Relaxed structures: P63/mmc Hf(0001) on P63/mmc Ta2AlC(0001)

12 cells of Hf(0001) on 13 of Ta2AlC(0001), with [01-10] along [7-5-20]; the film is strained by +0.3% and +0.3% in the plane and −0.1% along its normal. The learned potential PET-MAD placed the film on the substrate, for up to three pairs of terminations. DFT then relaxed up to 6 Å on each side of the interface, with the rest of the substrate held and the rest of the film rigid, and the same atoms of each slab alone.

The interface (Al26C26Hf60Ta52), relaxed in r2SCAN+rVV10:
164
Lattice="-3.0678 10.6273 0 -7.6696 -7.9705 0 0 0 38.4" pbc="T T F"
Al -7.669 -6.205 7.066
Al -6.135 -3.548 7.066
Al -7.669 -0.891 7.066
Al -4.601 -0.891 7.066
Al -1.534 -0.891 7.066
Al -9.203 1.766 7.066
Al -6.135 1.766 7.066
Al -3.067 1.766 7.066
Al -7.669 4.423 7.066
Al -4.601 4.423 7.066
Al -1.534 4.423 7.066
Al -6.135 7.079 7.066
Al -3.067 7.079 7.066
Ta -7.671 -4.427 9.291
Ta -4.603 -4.427 9.291
Ta -9.205 -1.77 9.291
Ta -6.137 -1.77 9.291
Ta -3.069 -1.77 9.291
Ta -7.671 0.887 9.291
Ta -4.603 0.887 9.291
Ta -1.535 0.887 9.291
Ta -9.205 3.543 9.291
Ta -6.137 3.543 9.291
Ta -3.069 3.543 9.291
Ta -4.603 6.2 9.291
Ta -3.069 8.857 9.291
C -6.135 -5.314 10.543
C -7.669 -2.657 10.543
C -4.601 -2.657 10.543
C -9.203 0 10.543
C -6.135 0 10.543
C -3.067 0 10.543
C 0.001 0 10.543
C -7.669 2.657 10.543
C -4.601 2.657 10.543
C -1.533 2.657 10.543
C -6.135 5.314 10.543
C -3.067 5.314 10.543
C -4.601 7.97 10.543
Ta -7.67 -6.199 11.811
Ta -6.136 -3.542 11.811
Ta -7.67 -0.886 11.811
Ta -4.602 -0.886 11.811
Ta -1.534 -0.886 11.811
Ta -9.204 1.771 11.811
Ta -6.136 1.771 11.811
Ta -3.068 1.771 11.811
Ta -7.67 4.428 11.811
Ta -4.602 4.428 11.811
Ta -1.534 4.428 11.811
Ta -6.136 7.085 11.811
Ta -3.068 7.085 11.811
Al -7.67 -4.428 14.03
Al -4.602 -4.428 14.03
Al -9.204 -1.771 14.03
Al -6.136 -1.771 14.03
Al -3.068 -1.771 14.03
Al -7.67 0.886 14.03
Al -4.602 0.886 14.03
Al -1.534 0.886 14.03
Al -9.204 3.542 14.03
Al -6.136 3.542 14.03
Al -3.068 3.542 14.03
Al -4.602 6.199 14.03
Al -3.068 8.856 14.03
Ta -7.675 -6.201 16.26
Ta -6.133 -3.536 16.256
Ta -7.672 -0.872 16.254
Ta -4.606 -0.88 16.251
Ta -1.536 -0.886 16.273
Ta -9.199 1.787 16.275
Ta -6.137 1.79 16.257
Ta -3.075 1.766 16.26
Ta -7.666 4.447 16.259
Ta -4.589 4.433 16.257
Ta -1.53 4.423 16.251
Ta -6.121 7.09 16.258
Ta -3.055 7.084 16.27
C -6.119 -5.299 17.503
C -7.663 -2.679 17.493
C -4.617 -2.644 17.493
C -9.202 -0.008 17.531
C -6.175 0.007 17.503
C -3.109 -0.007 17.527
C -0.002 -0.002 17.537
C -1.525 2.618 17.517
C -7.667 2.695 17.532
C -4.61 2.661 17.527
C -3.038 5.288 17.527
C -6.111 5.355 17.517
C -4.599 7.973 17.535
Ta -4.693 0.872 18.742
Ta -3.03 3.477 18.735
Ta -6.129 3.622 18.733
Ta -7.662 -4.485 18.771
Ta -4.579 -4.385 18.774
Ta -9.152 -1.809 18.775
Ta -6.174 -1.762 18.77
Ta -3.097 -1.789 18.776
Ta -1.571 0.807 18.782
Ta -7.719 0.937 18.776
Ta -9.216 3.582 18.784
Ta -4.517 6.211 18.776
Ta -3.058 8.847 18.788
Hf -7.834 -3.078 21.332
Hf -4.713 -2.242 21.333
Hf -1.647 -1.31 21.322
Hf -9.348 2.088 21.314
Hf -2.569 7.087 21.328
Hf -5.534 -5.443 21.355
Hf -7.014 -0.153 21.371
Hf -3.822 0.865 21.41
Hf -0.833 1.84 21.378
Hf -6.321 2.889 21.418
Hf -3.294 4.062 21.443
Hf -5.669 6.15 21.392
Hf -0.39 -0.041 23.833
Hf -8.86 0.378 23.84
Hf -5.758 1.261 23.837
Hf -2.695 2.191 23.844
Hf -8.075 3.464 23.849
Hf -5.043 4.381 23.839
Hf -1.958 5.29 23.847
Hf -4.269 7.508 23.838
Hf -7.299 -4.898 23.876
Hf -4.26 -4.027 23.875
Hf -6.54 -1.831 23.88
Hf -3.462 -0.911 23.855
Hf -5.521 -5.357 26.354
Hf -7.822 -3.143 26.354
Hf -4.754 -2.258 26.354
Hf -1.686 -1.372 26.354
Hf -7.055 -0.044 26.354
Hf -3.987 0.842 26.354
Hf -0.919 1.728 26.354
Hf -9.356 2.17 26.354
Hf -6.288 3.056 26.354
Hf -3.22 3.942 26.354
Hf -5.521 6.156 26.354
Hf -2.453 7.041 26.354
Hf -7.311 -4.917 28.914
Hf -4.244 -4.031 28.914
Hf -6.544 -1.817 28.914
Hf -3.477 -0.932 28.914
Hf -0.409 -0.046 28.914
Hf -8.845 0.397 28.914
Hf -5.777 1.283 28.914
Hf -2.71 2.168 28.914
Hf -8.078 3.497 28.914
Hf -5.01 4.382 28.914
Hf -1.943 5.268 28.914
Hf -4.244 7.482 28.914
Hf -5.522 -5.361 31.331
Hf -7.823 -3.147 31.331
Hf -4.756 -2.261 31.331
Hf -1.688 -1.375 31.331
Hf -7.056 -0.047 31.331
Hf -3.989 0.839 31.331
Hf -0.921 1.724 31.331
Hf -9.357 2.167 31.331
Hf -6.289 3.053 31.331
Hf -3.222 3.938 31.331
Hf -5.522 6.152 31.331
Hf -2.455 7.038 31.331

The strained slab of P63/mmc Hf(0001) alone (Hf60), relaxed in r2SCAN+rVV10:
60
Lattice="-3.0678 10.6273 0 -7.6696 -7.9705 0 0 0 23.04" pbc="T T F"
Hf -5.531 -5.343 6.601
Hf -7.832 -3.129 6.601
Hf -4.764 -2.243 6.601
Hf -1.696 -1.358 6.601
Hf -7.065 -0.029 6.601
Hf -3.997 0.856 6.601
Hf -0.929 1.742 6.601
Hf -9.366 2.185 6.601
Hf -6.298 3.07 6.601
Hf -3.23 3.956 6.601
Hf -5.531 6.17 6.601
Hf -2.463 7.056 6.601
Hf -7.32 -4.9 8.96
Hf -4.252 -4.015 8.96
Hf -6.553 -1.801 8.96
Hf -3.485 -0.915 8.96
Hf -0.418 -0.029 8.96
Hf -8.854 0.413 8.96
Hf -5.786 1.299 8.96
Hf -2.719 2.185 8.96
Hf -8.087 3.513 8.96
Hf -5.019 4.399 8.96
Hf -1.952 5.284 8.96
Hf -4.252 7.498 8.96
Hf -5.517 -5.346 11.515
Hf -7.818 -3.132 11.515
Hf -4.75 -2.246 11.515
Hf -1.683 -1.361 11.515
Hf -7.051 -0.032 11.515
Hf -3.983 0.853 11.515
Hf -0.915 1.739 11.515
Hf -9.352 2.182 11.515
Hf -6.284 3.067 11.515
Hf -3.216 3.953 11.515
Hf -5.517 6.167 11.515
Hf -2.449 7.052 11.515
Hf -7.308 -4.905 14.075
Hf -4.24 -4.02 14.075
Hf -6.541 -1.806 14.075
Hf -3.473 -0.92 14.075
Hf -0.405 -0.035 14.075
Hf -8.842 0.408 14.075
Hf -5.774 1.294 14.075
Hf -2.706 2.179 14.075
Hf -8.075 3.508 14.075
Hf -5.007 4.393 14.075
Hf -1.939 5.279 14.075
Hf -4.24 7.493 14.075
Hf -5.519 -5.349 16.492
Hf -7.82 -3.135 16.492
Hf -4.752 -2.25 16.492
Hf -1.684 -1.364 16.492
Hf -7.053 -0.036 16.492
Hf -3.985 0.85 16.492
Hf -0.917 1.735 16.492
Hf -9.354 2.178 16.492
Hf -6.286 3.064 16.492
Hf -3.218 3.949 16.492
Hf -5.519 6.163 16.492
Hf -2.451 7.049 16.492

The interface (Al26C26Hf60Ta52), relaxed in r2SCAN+rVV10:
164
Lattice="-3.0678 10.6273 0 -7.6696 -7.9705 0 0 0 38.4" pbc="T T F"
Ta -7.665 -6.198 7.165
Ta -6.131 -3.541 7.165
Ta -7.665 -0.884 7.165
Ta -4.597 -0.884 7.165
Ta -1.53 -0.884 7.165
Ta -9.199 1.773 7.165
Ta -6.131 1.773 7.165
Ta -3.063 1.773 7.165
Ta -7.665 4.43 7.165
Ta -4.597 4.43 7.165
Ta -1.529 4.43 7.165
Ta -6.131 7.086 7.165
Ta -3.063 7.086 7.165
C -6.13 -5.313 8.446
C -7.664 -2.656 8.446
C -4.596 -2.656 8.446
C -9.198 0 8.446
C -6.13 0 8.446
C -3.062 0 8.446
C -10.732 2.657 8.446
C -7.664 2.657 8.446
C -4.596 2.657 8.446
C -1.528 2.657 8.446
C -6.13 5.314 8.446
C -3.062 5.314 8.446
C -4.596 7.971 8.446
Ta -7.666 -4.427 9.707
Ta -4.598 -4.427 9.707
Ta -9.2 -1.771 9.707
Ta -6.132 -1.771 9.707
Ta -3.064 -1.77 9.707
Ta -7.666 0.886 9.707
Ta -4.598 0.886 9.707
Ta -1.53 0.886 9.707
Ta -9.2 3.543 9.707
Ta -6.132 3.543 9.707
Ta -3.064 3.543 9.707
Ta -4.598 6.2 9.707
Ta -3.064 8.857 9.707
Al -7.67 -6.199 11.914
Al -6.136 -3.542 11.914
Al -7.67 -0.886 11.914
Al -4.602 -0.886 11.914
Al -1.534 -0.886 11.914
Al -9.204 1.771 11.914
Al -6.136 1.771 11.914
Al -3.068 1.771 11.914
Al -7.67 4.428 11.914
Al -4.602 4.428 11.914
Al -1.534 4.428 11.914
Al -6.136 7.085 11.914
Al -3.068 7.085 11.914
Ta -4.599 -4.444 14.143
Ta -9.214 -1.77 14.146
Ta -6.142 -1.773 14.142
Ta -3.068 -1.782 14.142
Ta -7.685 0.88 14.143
Ta -4.605 0.885 14.142
Ta -1.533 0.891 14.142
Ta -9.21 3.537 14.149
Ta -3.062 3.541 14.148
Ta -4.607 6.179 14.146
Ta -7.659 -4.413 14.151
Ta -6.134 3.515 14.154
Ta -3.091 8.852 14.153
C -6.11 -5.289 15.421
C -4.595 -2.661 15.38
C -7.659 -2.63 15.414
C -9.24 0.012 15.402
C -6.144 -0.001 15.382
C -3.067 0.008 15.378
C -0.035 0.011 15.42
C -7.666 2.622 15.423
C -4.587 2.634 15.417
C -1.506 2.681 15.399
C -6.127 5.278 15.4
C -3.067 5.312 15.405
C -4.628 7.967 15.415
Ta -7.634 -6.16 16.64
Ta -4.598 -0.88 16.613
Ta -7.706 -0.832 16.642
Ta -9.25 1.786 16.642
Ta -3.002 1.784 16.639
Ta -7.653 4.386 16.639
Ta -6.155 7.029 16.638
Ta -6.105 -3.486 16.678
Ta -1.59 -0.882 16.682
Ta -6.109 1.724 16.688
Ta -4.575 4.394 16.66
Ta -1.512 4.47 16.662
Ta -3.105 7.084 16.659
Al -4.844 -4.735 18.933
Al -7.727 -4.229 18.909
Al -3.73 -2.295 18.907
Al -9.252 -1.646 18.93
Al -6.251 -0.928 18.91
Al -3.797 0.562 18.909
Al -1.131 0.832 18.934
Al -7.836 1.225 18.936
Al -9.19 3.538 18.883
Al -5.927 3.502 18.914
Al -2.93 3.525 18.922
Al -4.67 6.091 18.924
Al -3.237 8.693 18.91
Hf -5.875 -2.445 21.25
Hf -6.755 -5.433 21.344
Hf -9.004 -3.219 21.348
Hf -2.606 -1.25 21.258
Hf -5.275 0.991 21.264
Hf -2.236 1.791 21.348
Hf -10.315 2.159 21.343
Hf -6.509 6.35 21.347
Hf -8.083 -0.204 21.357
Hf -7.438 3.235 21.355
Hf -4.396 4.09 21.352
Hf -3.436 7.07 21.352
Hf -4.6 -0.9 23.625
Hf -8.466 -4.909 23.796
Hf -5.363 -4.028 23.756
Hf -7.627 -1.844 23.775
Hf -1.501 0.003 23.753
Hf -9.92 0.413 23.794
Hf -6.916 1.335 23.762
Hf -3.886 2.206 23.779
Hf -9.197 3.534 23.834
Hf -6.13 4.466 23.799
Hf -3.058 5.301 23.792
Hf -5.329 7.567 23.776
Hf -6.63 -5.325 26.291
Hf -8.931 -3.111 26.291
Hf -5.863 -2.226 26.291
Hf -2.795 -1.34 26.291
Hf -8.164 -0.012 26.291
Hf -5.096 0.874 26.291
Hf -2.028 1.759 26.291
Hf -10.465 2.202 26.291
Hf -7.397 3.088 26.291
Hf -4.329 3.973 26.291
Hf -6.63 6.188 26.291
Hf -3.562 7.073 26.291
Hf -8.421 -4.885 28.85
Hf -5.353 -3.999 28.85
Hf -7.654 -1.785 28.85
Hf -4.586 -0.9 28.85
Hf -1.518 -0.014 28.85
Hf -9.954 0.429 28.85
Hf -6.887 1.314 28.85
Hf -3.819 2.2 28.85
Hf -9.188 3.528 28.85
Hf -6.12 4.414 28.85
Hf -3.052 5.3 28.85
Hf -5.353 7.514 28.85
Hf -6.632 -5.329 31.268
Hf -8.933 -3.115 31.268
Hf -5.865 -2.229 31.268
Hf -2.797 -1.344 31.268
Hf -8.166 -0.015 31.268
Hf -5.098 0.87 31.268
Hf -2.03 1.756 31.268
Hf -10.466 2.199 31.268
Hf -7.399 3.084 31.268
Hf -4.331 3.97 31.268
Hf -6.632 6.184 31.268
Hf -3.564 7.07 31.268
